Relaxed structures from a DFT study of interstitial H in amorphous In-Ga-Zn oxide (In:Ga:Zn = 2:1:2)

They can include metastable forms and reference structures, such as a clean host or a free molecule. Learned potentials proposed many of the starting structures, and made any amorphous part.

A periodic cell (Ga14In28O91Zn28), relaxed in r2SCAN:
161
Lattice="12.6937 0 0 0 12.6937 0 0 0 12.6937" pbc="T T T"
Zn 12.139 4.326 0.025
O 10.037 0.347 0.211
O 3.873 6.309 0.25
In 10.45 9.123 0.219
O 6.92 8.071 0.436
Zn 6.902 9.98 0.361
O 8.812 10.571 0.438
Ga 5.632 6.602 0.454
O 0.389 12.597 0.601
In 2.734 4.707 1.141
O 2.794 1.805 1.224
O 1.991 8.719 1.248
In 1.099 10.626 1.239
Ga 4.64 2.054 1.381
O 5.91 11.307 1.393
In 11.585 1.195 1.464
O 4.672 3.874 1.545
In 12.421 7.302 1.639
Ga 9.123 12.011 1.586
O 11.869 5.124 1.735
O 11.951 9.751 1.749
In 8.133 2.834 1.764
O 10.072 7.794 1.84
In 8.181 7.075 2.035
O 7.955 0.764 2.07
O 6.277 6.17 2.128
O 1.662 6.351 2.105
O 10.169 2.71 2.281
In 4.163 10.752 2.42
O 4.402 8.728 2.594
Ga 2.753 7.788 2.743
O 10.619 12.253 2.742
O 5.13 0.976 2.77
O 2.255 11.398 2.827
Ga 10.689 4.36 2.93
Ga 6.558 12.361 2.923
O 2.218 3.819 3.049
In 2.004 1.754 3.133
O 0.002 1.596 3.155
O 9.247 5.515 3.197
O 8.148 11.321 3.189
O 7.134 3.635 3.287
In 5.247 4.67 3.447
Zn 11.348 10.486 3.464
O 7.573 8.294 3.632
In 0.885 5.236 3.721
O 12.266 7.064 3.731
O 3.816 6.407 3.808
Zn 10.317 7.218 3.909
In 5.638 7.66 3.93
In 9.28 0.503 4.103
O 5.251 11.457 4.117
O 1.96 8.518 4.349
O 11.846 4.184 4.455
O 10.347 9.091 4.556
In 8.477 9.875 4.635
Zn 1.86 10.647 4.586
O 7.248 0.844 4.802
Zn 11.967 2.185 4.833
O 4.938 3.005 4.849
In 4.736 0.79 4.884
O 2.664 1.063 4.982
Zn 6.921 2.771 4.982
Zn 8.218 5.402 4.99
O 6.337 5.866 4.978
Zn 12.649 8.548 5.012
O 12.611 10.607 4.998
O 10.048 2.129 5.079
O 9.899 6.177 5.666
In 2.977 7.226 5.749
O 9.629 11.919 5.74
O 1.255 5.623 5.76
O 4.909 8.262 5.881
O 7.194 10.452 6.114
O 3.012 10.837 6.09
O 12.678 1.007 6.232
O 7.931 3.809 6.298
In 11.841 5.418 6.302
In 5.029 10.416 6.319
Zn 4.197 3.706 6.479
Ga 1.738 1.395 6.573
Ga 9.493 2.861 6.628
O 11.972 7.587 6.579
In 11.604 11.832 6.619
In 7.602 12.515 6.636
O 5.397 12.593 6.677
Zn 5.958 6.73 6.768
O 3.739 5.573 6.853
O 2.244 3.137 7.087
O 7.783 7.673 7.123
In 9.936 7.732 7.08
O 10.84 3.85 7.376
Zn 1.94 10.089 7.445
Ga 2.05 4.984 7.484
O 2.045 8.131 7.478
O 8.561 1.626 7.731
O 5.209 2.581 7.672
O 9.818 9.599 7.905
O 0.22 10.842 8
O 2.482 0.703 8.15
Zn 4.482 0.79 8.124
In 7.717 9.624 8.078
Zn 0.303 7.608 8.197
In 6.936 3.475 8.278
O 6.32 5.532 8.303
O 0.482 5.625 8.31
O 5.67 10.226 8.376
O 7.972 11.786 8.568
O 10.862 12.28 8.612
Zn 7.903 6.567 8.839
Ga 9.493 0.654 9.047
O 9.913 6.457 8.957
Zn 11.17 10.261 9.145
Zn 1.406 12.007 9.092
Zn 2.311 2.627 9.188
O 2.891 4.661 9.331
Zn 2.776 8.207 9.294
In 10.453 4.306 9.366
O 4.5 7.454 9.387
O 2.629 10.323 9.371
O 8.386 4.155 9.616
O 0.51 3.206 9.71
O 11.955 8.337 9.651
O 5.458 0.606 9.815
In 4.791 5.483 9.79
O 7.32 8.343 9.789
O 10.48 2.119 9.982
Ga 6.894 12.206 9.985
In 5.405 9.188 10.131
O 5.705 3.58 10.345
In 1.106 5.22 10.406
O 0.583 0.393 10.588
Ga 12.258 1.974 10.591
Ga 10.879 7.071 10.576
O 8.448 0.446 10.655
O 3.113 1.955 10.847
O 1.827 7.279 10.756
Ga 4.932 2.027 10.898
O 11.555 5.3 10.888
Zn 0.503 8.672 11.152
O 10.857 10.565 11.173
Zn 7.336 4.218 11.297
Zn 2.931 10.551 11.257
O 6.405 10.983 11.283
Zn 7.72 7.44 11.417
O 6.407 5.939 11.55
Zn 9.37 11.695 11.539
O 9.535 7.721 11.609
Zn 12.305 11.724 11.634
Zn 9.562 1.949 11.797
O 4.219 9.188 11.812
O 1.028 10.363 11.807
In 2.06 0.805 12.247
O 1.356 4.497 12.34
O 11.779 2.434 12.356
O 12.023 7.722 12.358
Zn 2.9 7.869 12.379
Zn 5.231 12.166 12.423
O 8.426 3.298 12.517
O 5.496 1.431 12.563
O 3.332 11.874 12.607

A periodic cell (Ga14HIn28O91Zn28, charge +1), relaxed in r2SCAN:
162
Lattice="12.6937 0 0 0 12.6937 0 0 0 12.6937" pbc="T T T"
Zn 12.176 4.39 0.107
O 9.973 0.354 0.213
In 10.462 9.111 0.253
O 3.876 6.356 0.373
Ga 5.649 6.569 0.389
O 6.911 8.047 0.367
Zn 6.888 9.971 0.451
O 8.816 10.539 0.491
O 0.369 12.582 0.571
O 2.79 1.757 1.171
In 2.752 4.672 1.178
In 1.106 10.643 1.188
Ga 4.633 2.041 1.338
O 1.909 8.677 1.275
O 5.862 11.348 1.413
In 11.542 1.181 1.485
O 4.686 3.866 1.501
Ga 9.075 12.024 1.599
In 12.539 7.341 1.675
O 11.964 9.768 1.748
In 8.118 2.9 1.835
O 11.926 5.137 1.845
O 10.097 7.817 1.905
O 6.375 6.113 2.023
In 8.216 7.082 2.012
O 7.938 0.816 2.126
O 1.725 6.304 2.189
O 10.142 2.715 2.332
In 4.099 10.84 2.42
O 4.374 8.817 2.602
O 5.085 1.039 2.825
Ga 2.784 7.786 2.767
O 10.56 12.227 2.761
O 2.179 11.488 2.853
Ga 6.491 12.425 2.922
In 1.979 1.48 3.049
Ga 10.7 4.348 2.988
O 2.152 3.652 3.059
O 12.671 1.471 3.2
O 9.216 5.468 3.167
O 8.052 11.354 3.183
O 7.037 3.516 3.413
In 5.36 4.784 3.354
O 7.534 8.371 3.532
Zn 11.316 10.458 3.455
In 0.863 5.148 3.72
O 12.313 7.087 3.75
O 3.884 6.475 3.82
Zn 10.371 7.28 3.897
In 5.636 7.739 3.925
H 3.383 3.468 4.05
In 9.211 0.495 4.115
O 5.183 11.509 4.144
O 2.009 8.561 4.37
O 4.277 3.352 4.513
O 11.842 4.125 4.513
O 10.276 9.133 4.641
In 8.395 9.921 4.628
Zn 1.798 10.728 4.653
O 7.143 0.857 4.869
Zn 12.04 2.065 4.922
In 4.813 0.945 5.038
O 2.736 1.039 4.96
Zn 8.301 5.469 4.996
O 6.413 5.944 4.951
Zn 0.064 8.514 5.031
O 12.544 10.55 5.029
O 10.111 1.994 5.15
Zn 7.032 2.839 5.171
O 10.004 6.231 5.614
O 9.412 11.812 5.698
O 1.32 5.583 5.758
In 2.978 7.282 5.794
O 4.931 8.315 5.899
In 4.957 10.465 6.085
O 7.093 10.412 6.161
O 2.923 10.843 6.178
O 8.202 3.946 6.289
In 11.904 5.412 6.324
O 0.091 1.067 6.403
Zn 4.275 3.875 6.4
Ga 1.861 1.418 6.549
O 12.06 7.596 6.61
O 5.733 2.669 6.677
Ga 9.639 2.849 6.655
Zn 6.039 6.803 6.744
In 11.215 11.285 6.65
In 7.437 12.525 6.688
O 5.225 12.51 6.819
O 3.772 5.668 6.927
In 10.024 7.758 7.045
O 7.894 7.722 7.12
O 2.456 3.123 7.159
O 10.958 3.846 7.433
Ga 2.111 4.961 7.518
O 2.076 8.242 7.527
Zn 1.901 10.267 7.696
O 8.54 1.739 7.767
O 9.999 9.721 7.808
In 7.815 9.645 8.072
O 0.083 10.778 8.089
O 2.257 0.607 8.19
In 7.04 3.474 8.153
O 6.364 5.518 8.191
Zn 0.386 7.593 8.235
O 0.555 5.618 8.325
O 10.964 12.557 8.44
Zn 0.296 0.059 8.549
O 8.168 11.845 8.507
Zn 3.98 12.245 8.475
O 5.953 10.532 8.704
Zn 7.99 6.492 8.816
O 10.007 6.506 8.933
Ga 9.458 0.679 9.046
Zn 2.262 2.529 9.183
Zn 2.938 8.167 9.247
O 3.167 10.482 9.232
O 4.681 7.497 9.311
Zn 11.284 10.073 9.298
In 10.473 4.321 9.394
O 2.952 4.664 9.362
O 8.388 4.337 9.582
O 5.326 0.415 9.737
In 4.853 5.484 9.678
O 7.421 8.325 9.746
O 12.019 8.263 9.715
O 0.503 3.214 9.768
Ga 6.789 11.985 9.814
O 5.767 3.407 10.044
O 10.396 2.183 10.106
In 5.502 9.193 10.222
In 1.16 5.209 10.419
O 8.371 0.403 10.617
O 0.398 0.483 10.566
Ga 10.907 7.032 10.628
Ga 12.174 2.095 10.748
O 1.931 7.299 10.711
O 3.114 1.947 10.822
Ga 4.938 1.91 10.763
O 11.584 5.287 10.928
Zn 2.92 10.607 11.134
Zn 7.286 4.156 11.212
Zn 0.58 8.604 11.215
O 10.804 10.573 11.163
Zn 7.74 7.402 11.376
O 6.495 10.968 11.38
O 6.343 5.883 11.452
Zn 9.252 11.656 11.554
Zn 12.289 11.725 11.581
O 9.554 7.654 11.674
O 1.042 10.365 11.724
Zn 9.293 1.853 11.789
O 4.173 9.212 11.783
In 2.026 0.787 12.172
O 1.373 4.602 12.38
O 12.048 7.713 12.401
Zn 2.932 7.881 12.405
Zn 5.222 12.146 12.384
O 5.467 1.421 12.493
O 11.874 2.499 12.518
O 8.278 3.275 12.545
O 3.298 11.85 12.599

A periodic cell (Ga14HIn28O91Zn28, charge +1), relaxed in HSE06:
162
Lattice="12.6937 0 0 0 12.6937 0 0 0 12.6937" pbc="T T T"
Zn 12.185 4.372 0.115
O 9.977 0.361 0.226
In 10.457 9.111 0.252
O 3.896 6.36 0.38
Ga 5.667 6.561 0.381
O 6.894 8.063 0.38
Zn 6.88 9.997 0.408
O 8.816 10.555 0.486
O 0.382 12.574 0.569
O 2.798 1.725 1.209
In 2.755 4.707 1.186
In 1.115 10.633 1.188
O 1.904 8.666 1.284
Ga 4.629 2.045 1.357
O 5.845 11.348 1.425
In 11.546 1.18 1.47
O 4.661 3.867 1.518
Ga 9.082 12.027 1.605
In 12.546 7.356 1.673
O 11.967 9.77 1.736
In 8.137 2.877 1.842
O 11.923 5.17 1.825
O 10.055 7.851 1.894
O 6.407 6.083 1.992
In 8.194 7.114 2.024
O 7.954 0.81 2.143
O 1.721 6.314 2.199
O 10.16 2.757 2.29
In 4.11 10.828 2.454
O 4.365 8.817 2.628
O 5.124 1.06 2.843
Ga 2.78 7.789 2.783
O 10.555 12.233 2.77
O 2.186 11.399 2.861
Ga 6.5 12.424 2.917
Ga 10.698 4.383 2.961
In 1.966 1.578 3.071
O 2.141 3.701 3.058
O 12.671 1.487 3.166
O 9.233 5.516 3.173
O 8.054 11.351 3.189
In 5.39 4.792 3.339
O 7.065 3.527 3.406
Zn 11.308 10.452 3.447
O 7.497 8.377 3.544
In 0.851 5.179 3.726
O 12.297 7.099 3.732
O 3.893 6.482 3.818
Zn 10.356 7.284 3.891
In 5.617 7.745 3.95
In 9.211 0.458 4.141
H 3.406 3.519 4.056
O 5.189 11.517 4.152
O 1.994 8.525 4.394
O 4.292 3.397 4.502
O 11.83 4.152 4.487
O 10.251 9.137 4.623
In 8.378 9.914 4.624
Zn 1.786 10.696 4.676
O 7.155 0.847 4.884
O 2.75 1.09 4.948
Zn 12.014 2.085 4.88
O 6.415 5.952 4.942
In 4.812 0.913 5.019
Zn 8.305 5.454 4.988
Zn 0.041 8.502 5.035
O 12.524 10.532 5.038
O 10.088 1.997 5.12
Zn 7.031 2.828 5.165
O 9.996 6.234 5.63
O 9.419 11.792 5.712
O 1.284 5.581 5.765
In 2.981 7.296 5.803
O 4.926 8.322 5.911
In 4.959 10.472 6.111
O 7.092 10.411 6.157
O 2.93 10.79 6.186
O 8.208 3.934 6.28
In 11.884 5.405 6.308
O 0.099 1.144 6.36
Zn 4.28 3.887 6.395
Ga 1.853 1.476 6.53
Ga 9.644 2.841 6.64
O 12.032 7.581 6.61
O 5.744 2.691 6.685
Zn 6.04 6.791 6.74
In 11.209 11.233 6.663
In 7.431 12.512 6.686
O 5.229 12.526 6.8
O 3.748 5.687 6.908
O 7.888 7.736 7.126
In 10.005 7.732 7.067
O 2.477 3.154 7.165
O 10.944 3.859 7.427
Ga 2.105 4.97 7.519
O 2.081 8.212 7.582
O 8.563 1.734 7.756
O 10.001 9.695 7.817
Zn 1.981 10.24 7.784
In 7.057 3.468 8.142
In 7.821 9.65 8.072
O 0.107 10.756 8.089
O 2.239 0.661 8.162
O 6.372 5.501 8.191
Zn 0.345 7.583 8.226
O 0.568 5.618 8.348
O 10.98 12.541 8.412
Zn 0.317 0.033 8.54
O 8.17 11.848 8.494
Zn 3.993 12.349 8.476
O 5.978 10.547 8.667
Zn 7.96 6.521 8.82
O 9.973 6.499 8.944
Ga 9.477 0.668 9.022
Zn 2.265 2.514 9.186
Zn 2.884 7.765 9.241
O 3.236 10.669 9.233
O 4.692 7.442 9.325
Zn 11.302 10.059 9.303
In 10.457 4.314 9.385
O 2.97 4.724 9.374
O 8.39 4.291 9.579
O 5.388 0.477 9.707
In 4.909 5.436 9.716
O 12.008 8.241 9.725
O 7.359 8.345 9.732
O 0.519 3.203 9.775
Ga 6.8 11.994 9.812
O 10.416 2.174 10.092
O 5.774 3.412 10.062
In 5.403 9.229 10.125
In 1.153 5.162 10.437
O 8.411 0.38 10.599
O 0.413 0.48 10.564
Ga 10.889 7.018 10.632
Ga 12.182 2.082 10.742
O 3.126 1.932 10.825
Ga 4.95 1.916 10.78
O 1.882 7.227 10.785
O 11.562 5.272 10.912
Zn 2.901 10.616 11.109
Zn 7.313 4.155 11.222
Zn 0.555 8.576 11.234
O 10.83 10.571 11.168
Zn 7.716 7.489 11.378
O 6.451 10.984 11.358
O 6.366 5.882 11.454
O 9.544 7.691 11.647
Zn 9.294 11.662 11.563
Zn 12.327 11.713 11.581
O 4.143 9.202 11.72
O 1.048 10.331 11.732
Zn 9.299 1.845 11.77
In 2.037 0.792 12.192
O 1.387 4.561 12.393
O 12.02 7.698 12.419
Zn 2.947 7.887 12.426
Zn 5.197 12.147 12.395
O 5.449 1.423 12.51
O 11.888 2.485 12.508
O 8.262 3.233 12.555
O 3.28 11.854 12.585

A periodic cell (Ga14HIn28O91Zn28, charge +1), relaxed in r2SCAN:
162
Lattice="12.6937 0 0 0 12.6937 0 0 0 12.6937" pbc="T T T"
Zn 12.177 4.382 0.099
In 10.439 9.158 0.146
O 10.014 0.346 0.177
Zn 6.82 9.939 0.221
O 3.903 6.388 0.408
O 8.782 10.547 0.387
Ga 5.676 6.622 0.5
O 6.978 8.043 0.471
O 0.392 12.605 0.596
O 2.774 1.867 1.207
In 2.756 4.781 1.16
In 1.149 10.7 1.247
Ga 4.63 2.041 1.341
O 2.469 9.051 1.308
O 5.817 11.197 1.358
In 11.561 1.195 1.457
Ga 9.106 11.974 1.54
O 4.687 3.866 1.559
In 8.105 2.744 1.725
In 12.227 7.315 1.678
O 12.043 9.708 1.712
O 11.844 5.105 1.845
O 10.088 7.856 1.797
O 7.912 0.696 2.021
In 8.231 7.099 2.045
O 1.587 6.525 2.067
O 6.336 6.177 2.176
O 10.114 2.655 2.355
In 4.092 10.539 2.364
O 5.181 0.982 2.725
O 10.604 12.228 2.705
Ga 2.728 7.84 2.757
Ga 6.494 12.247 2.831
O 4.475 8.553 2.862
O 2.28 11.413 2.893
Ga 10.603 4.312 3.005
O 12.692 1.646 3.142
In 1.992 1.864 3.11
O 2.195 3.971 3.084
O 8.114 11.275 3.141
O 7.287 3.596 3.327
O 9.259 5.576 3.263
In 5.459 4.616 3.393
Zn 11.396 10.484 3.395
In 0.705 5.296 3.662
O 3.717 6.17 3.832
O 12.203 7.093 3.773
O 7.754 8.237 3.755
H 3.154 5.369 3.896
In 9.248 0.519 4.038
Zn 10.259 7.227 4.039
In 5.824 7.676 4.108
O 5.202 11.414 4.075
O 1.955 8.532 4.362
O 11.786 4.157 4.511
O 10.423 9.126 4.529
In 8.569 9.95 4.664
Zn 1.898 10.716 4.672
In 4.759 0.799 4.803
O 7.26 0.842 4.805
Zn 11.963 2.14 4.85
O 4.988 3.026 4.817
O 2.689 1.134 4.926
Zn 6.965 2.752 5.029
O 6.317 5.852 5.038
Zn 12.613 8.588 5.035
O 12.628 10.633 4.976
O 10.063 2.044 5.138
Zn 8.219 5.441 5.109
O 1.257 5.647 5.721
O 9.6 11.86 5.654
O 9.911 6.157 5.753
In 2.908 7.336 5.824
O 4.897 8.268 5.961
O 7.188 10.435 6.115
O 0.007 0.951 6.237
O 3.014 10.821 6.21
O 7.957 3.809 6.321
In 5.049 10.487 6.269
Zn 4.223 3.733 6.439
In 11.867 5.404 6.355
Ga 1.752 1.449 6.5
In 11.562 11.724 6.53
Ga 9.523 2.859 6.649
O 11.971 7.592 6.593
In 7.602 12.528 6.613
O 5.376 12.638 6.636
O 3.75 5.626 6.809
Zn 5.772 6.678 6.909
O 2.258 3.18 7.04
O 7.807 7.678 7.142
In 9.959 7.704 7.167
O 10.862 3.837 7.422
Ga 2.068 5.007 7.46
O 2.023 8.205 7.522
O 8.562 1.647 7.745
O 5.176 2.601 7.664
Zn 2.12 10.242 7.795
O 9.913 9.645 7.866
O 0.254 10.828 8.044
O 2.344 0.74 8.126
Zn 4.39 0.817 8.077
In 7.793 9.622 8.069
Zn 0.309 7.642 8.196
In 6.951 3.402 8.299
O 6.343 5.459 8.307
O 0.513 5.647 8.31
O 5.861 10.535 8.493
O 8.152 11.806 8.494
O 11.04 12.45 8.527
Zn 7.884 6.549 8.835
Zn 0.598 12.576 8.792
Ga 9.509 0.626 9.026
O 9.916 6.455 8.997
Zn 2.29 2.644 9.174
O 4.596 7.368 9.242
Zn 11.254 10.195 9.166
O 2.9 4.68 9.313
Zn 2.8 7.955 9.286
In 10.432 4.298 9.406
O 3.118 9.946 9.459
O 8.373 4.168 9.635
O 5.443 0.59 9.712
O 0.496 3.22 9.743
O 11.993 8.309 9.69
O 7.261 8.366 9.749
Ga 6.756 12.013 9.73
In 4.831 5.422 9.813
In 5.276 9.218 10.004
O 10.446 2.142 10.057
O 5.728 3.535 10.349
In 1.114 5.207 10.42
O 8.403 0.412 10.575
O 0.461 0.482 10.63
Ga 10.892 7.053 10.616
Ga 12.195 2.087 10.722
O 3.119 1.973 10.817
Ga 4.944 1.967 10.852
O 11.565 5.289 10.923
O 1.904 7.236 10.856
O 10.839 10.604 11.123
Zn 0.563 8.624 11.191
Zn 7.326 4.239 11.309
Zn 2.966 10.525 11.263
O 6.43 11.023 11.256
Zn 7.677 7.49 11.376
Zn 9.27 11.67 11.488
O 6.372 5.943 11.562
O 9.51 7.733 11.58
Zn 12.308 11.713 11.647
Zn 9.323 1.836 11.714
O 1.05 10.346 11.792
O 4.42 9.186 11.885
In 2.044 0.846 12.212
O 1.379 4.55 12.378
O 12.012 7.713 12.353
Zn 3.032 7.945 12.397
Zn 5.226 12.143 12.384
O 5.489 1.408 12.534
O 11.892 2.499 12.489
O 8.403 3.29 12.514
O 3.305 11.912 12.538

A periodic cell (Ga14HIn28O91Zn28, charge +1), relaxed in HSE06:
162
Lattice="12.6937 0 0 0 12.6937 0 0 0 12.6937" pbc="T T T"
Zn 12.163 4.371 0.07
In 10.443 9.161 0.148
O 10.033 0.362 0.218
Zn 6.836 9.973 0.22
O 3.924 6.371 0.37
O 8.8 10.573 0.402
Ga 5.696 6.605 0.494
O 6.962 8.07 0.499
O 0.402 12.616 0.598
O 2.78 1.833 1.247
In 2.742 4.819 1.152
In 1.156 10.683 1.241
O 2.465 9.035 1.288
Ga 4.627 2.045 1.375
O 5.817 11.205 1.378
In 11.578 1.197 1.465
O 4.647 3.866 1.585
Ga 9.114 11.986 1.572
In 8.142 2.724 1.742
In 12.21 7.317 1.67
O 12.045 9.72 1.711
O 11.849 5.126 1.81
O 10.077 7.86 1.781
O 7.92 0.693 2.041
In 8.225 7.122 2.046
O 1.58 6.534 2.062
O 6.346 6.172 2.172
O 10.153 2.695 2.305
In 4.111 10.529 2.386
O 5.204 0.994 2.75
Ga 2.709 7.855 2.748
O 10.607 12.247 2.731
O 4.458 8.546 2.854
O 2.289 11.358 2.878
Ga 6.506 12.254 2.854
Ga 10.618 4.342 2.97
O 0.012 1.659 3.129
In 1.989 1.921 3.129
O 2.165 4.002 3.062
O 9.264 5.585 3.24
O 8.129 11.278 3.162
O 7.29 3.586 3.314
In 5.466 4.6 3.39
Zn 11.399 10.492 3.401
In 0.7 5.329 3.664
O 7.732 8.238 3.748
O 3.724 6.138 3.81
O 12.19 7.101 3.757
H 3.153 5.346 3.851
Zn 10.25 7.227 4.044
In 9.258 0.464 4.099
In 5.813 7.644 4.062
O 5.203 11.415 4.068
O 1.943 8.493 4.366
O 11.781 4.185 4.486
O 10.409 9.129 4.505
In 8.564 9.932 4.664
Zn 1.88 10.679 4.656
In 4.739 0.773 4.804
O 7.284 0.813 4.824
Zn 11.953 2.164 4.823
O 4.989 3.01 4.816
O 2.686 1.158 4.92
Zn 6.957 2.716 5.006
O 6.329 5.834 5.005
O 12.619 10.629 4.993
O 10.057 2.058 5.103
Zn 8.227 5.391 5.06
Zn 12.579 8.583 5.05
O 1.222 5.644 5.718
O 9.643 11.859 5.707
O 9.884 6.161 5.753
In 2.921 7.314 5.813
O 4.89 8.222 5.893
O 7.206 10.456 6.08
O 0.017 0.989 6.226
O 3.023 10.787 6.165
O 7.95 3.779 6.312
In 11.842 5.411 6.338
In 5.048 10.438 6.254
Zn 4.218 3.73 6.434
Ga 1.762 1.465 6.505
Ga 9.52 2.843 6.629
O 11.916 7.583 6.602
In 11.618 11.789 6.551
In 7.585 12.505 6.641
O 5.375 12.633 6.618
O 3.723 5.616 6.803
Zn 5.854 6.684 6.848
O 2.257 3.188 7.033
O 7.757 7.681 7.14
In 9.904 7.679 7.191
O 10.835 3.854 7.406
Ga 2.047 5.009 7.452
O 2.014 8.158 7.513
O 8.599 1.603 7.718
O 5.192 2.632 7.685
Zn 2.135 10.178 7.735
O 9.819 9.583 7.92
O 0.294 10.869 8.026
O 2.423 0.765 8.111
Zn 4.478 0.818 8.087
In 7.715 9.637 8.069
Zn 0.281 7.627 8.186
In 6.953 3.442 8.279
O 6.34 5.478 8.319
O 0.501 5.64 8.307
O 5.711 10.277 8.28
O 8.006 11.791 8.548
O 10.961 12.326 8.55
Zn 7.813 6.642 8.869
Zn 0.88 12.471 8.863
Ga 9.559 0.665 9.019
O 9.843 6.44 9.018
Zn 11.177 10.239 9.146
Zn 2.328 2.673 9.178
O 2.889 4.687 9.309
Zn 2.782 7.951 9.293
In 10.399 4.314 9.381
O 4.561 7.349 9.361
O 3.044 9.949 9.457
O 8.374 4.038 9.648
O 0.534 3.23 9.742
O 11.958 8.316 9.672
O 5.497 0.656 9.755
In 4.816 5.411 9.806
O 7.235 8.4 9.785
O 10.501 2.134 9.998
In 5.241 9.241 9.971
Ga 6.92 12.244 9.954
O 5.687 3.576 10.394
In 1.111 5.213 10.417
O 0.505 0.474 10.623
O 8.499 0.452 10.604
Ga 10.868 7.062 10.604
Ga 12.24 2.078 10.676
O 3.106 1.96 10.835
Ga 4.922 2.007 10.892
O 11.544 5.293 10.886
O 1.868 7.233 10.86
Zn 0.526 8.621 11.176
O 10.873 10.6 11.15
Zn 7.333 4.218 11.317
Zn 2.952 10.512 11.269
O 6.412 11.068 11.254
Zn 7.674 7.532 11.412
Zn 9.368 11.71 11.543
O 6.442 5.944 11.594
O 9.511 7.765 11.575
Zn 12.349 11.709 11.645
Zn 9.506 1.93 11.761
O 1.049 10.328 11.807
O 4.414 9.217 11.854
In 2.061 0.844 12.246
O 11.79 2.49 12.426
O 1.373 4.529 12.372
O 11.996 7.712 12.359
Zn 3.056 7.939 12.375
Zn 5.194 12.145 12.421
O 8.401 3.266 12.534
O 3.287 11.91 12.534
O 5.462 1.415 12.558

A periodic cell (Ga14HIn28O91Zn28, charge +1), relaxed in r2SCAN:
162
Lattice="12.6937 0 0 0 12.6937 0 0 0 12.6937" pbc="T T T"
O 9.989 0.285 0.19
In 10.41 9.036 0.239
Zn 6.789 9.936 0.315
O 3.856 6.303 0.358
O 6.937 8.031 0.444
O 8.769 10.477 0.398
Ga 5.622 6.616 0.456
O 0.367 12.58 0.558
In 2.671 4.692 1.147
O 2.74 1.689 1.209
In 1.14 10.685 1.226
O 1.972 8.703 1.314
Ga 4.564 2.01 1.375
O 5.818 11.269 1.382
In 11.522 1.108 1.479
Ga 9.059 11.922 1.55
O 4.542 3.822 1.637
In 0.002 7.619 1.727
In 8.053 2.769 1.758
O 11.996 9.747 1.793
O 11.911 4.6 1.898
O 10.022 7.801 1.91
O 7.892 0.699 1.992
H 12.67 3.992 2.044
In 8.161 7.024 2.048
O 6.276 6.126 2.121
O 1.686 6.33 2.2
O 10.021 2.47 2.516
In 4.13 10.73 2.491
O 4.432 8.711 2.647
O 10.555 12.139 2.712
O 5.125 0.968 2.764
Ga 2.833 7.739 2.798
O 1.789 3.701 2.851
O 2.218 11.386 2.909
Ga 6.518 12.331 2.871
In 1.876 1.615 3.07
O 8.06 11.253 3.107
Ga 10.611 4.092 3.225
O 9.306 5.407 3.204
O 12.574 1.403 3.276
O 7.133 3.629 3.292
In 5.282 4.681 3.448
Zn 11.313 10.434 3.499
O 12.278 7.04 3.697
O 7.579 8.228 3.667
In 0.918 5.264 3.862
O 3.829 6.394 3.885
Zn 10.336 7.158 3.859
In 9.308 0.592 4.008
In 5.651 7.662 4.02
O 5.231 11.465 4.151
O 1.982 8.529 4.361
O 11.904 4.091 4.616
In 8.41 9.889 4.589
O 10.273 9.02 4.696
Zn 1.839 10.661 4.725
O 7.289 0.879 4.759
In 4.743 0.842 4.853
O 2.667 1.089 4.923
O 4.941 3.041 4.854
Zn 6.925 2.792 5.004
Zn 8.226 5.413 5.031
O 6.345 5.865 5.028
Zn 0.039 8.462 5.039
O 12.557 10.499 5.042
Zn 12.045 2.007 5.059
O 10.124 2.054 5.196
O 9.943 6.121 5.646
O 9.525 11.848 5.594
O 1.285 5.712 5.834
In 2.978 7.328 5.835
O 4.925 8.315 5.963
O 7.161 10.453 6.128
O 2.981 10.839 6.24
O 7.96 3.808 6.303
In 11.844 5.376 6.425
In 5.022 10.502 6.35
O 0.099 0.964 6.525
Ga 1.85 1.48 6.54
Zn 4.233 3.767 6.487
O 11.991 7.557 6.591
In 11.267 11.271 6.648
In 7.601 12.542 6.575
Ga 9.499 2.843 6.676
O 5.394 12.665 6.663
Zn 5.832 6.671 6.832
O 3.796 5.654 6.894
In 9.95 7.816 6.873
O 2.288 3.236 7.007
O 7.854 7.765 7.088
O 10.848 3.804 7.452
Ga 2.103 5.026 7.526
O 2.019 8.215 7.514
O 5.205 2.621 7.679
O 8.519 1.646 7.761
O 10.025 9.726 7.778
Zn 2.059 10.285 7.835
Zn 4.424 0.844 8.119
In 7.807 9.665 8.061
O 0.183 10.799 8.104
O 2.433 0.807 8.175
Zn 0.32 7.625 8.203
In 6.961 3.432 8.301
O 6.388 5.512 8.301
O 0.504 5.629 8.345
Zn 0.306 0.074 8.518
O 5.847 10.534 8.526
O 8.123 11.806 8.487
O 10.949 12.441 8.489
Zn 7.923 6.622 8.766
O 9.904 6.451 8.871
Ga 9.453 0.617 9.047
Zn 2.266 2.607 9.215
O 2.903 4.652 9.344
O 4.596 7.387 9.327
Zn 2.804 7.977 9.278
Zn 11.305 10.11 9.27
In 10.395 4.247 9.411
O 3.124 9.956 9.451
O 8.364 4.122 9.672
O 11.978 8.246 9.714
O 7.301 8.402 9.73
O 5.443 0.591 9.768
O 0.467 3.202 9.791
In 4.849 5.431 9.803
Ga 6.736 11.993 9.759
O 10.413 2.099 10.077
In 5.278 9.231 10.068
O 5.722 3.543 10.366
In 1.109 5.197 10.421
O 0.424 0.445 10.534
Ga 10.775 7.022 10.476
O 8.379 0.345 10.611
Ga 12.166 2.036 10.75
O 1.86 7.219 10.812
O 3.11 2.004 10.883
Ga 4.94 1.983 10.889
O 11.476 5.295 10.899
O 10.832 10.525 11.159
Zn 7.326 4.228 11.338
Zn 0.5 8.546 11.252
Zn 2.922 10.472 11.258
O 6.364 10.972 11.275
Zn 7.656 7.496 11.364
O 6.375 5.938 11.543
Zn 9.277 11.602 11.508
O 9.508 7.668 11.588
Zn 12.313 11.678 11.566
Zn 9.303 1.787 11.758
O 1.015 10.292 11.796
O 4.318 9.132 11.927
In 2.026 0.774 12.154
O 1.239 4.604 12.394
Zn 2.954 7.863 12.401
Zn 5.185 12.135 12.396
O 11.803 2.463 12.511
O 8.416 3.276 12.544
O 12.018 7.661 12.497
O 5.457 1.403 12.573
Zn 12.002 4.411 12.623
O 3.26 11.831 12.576
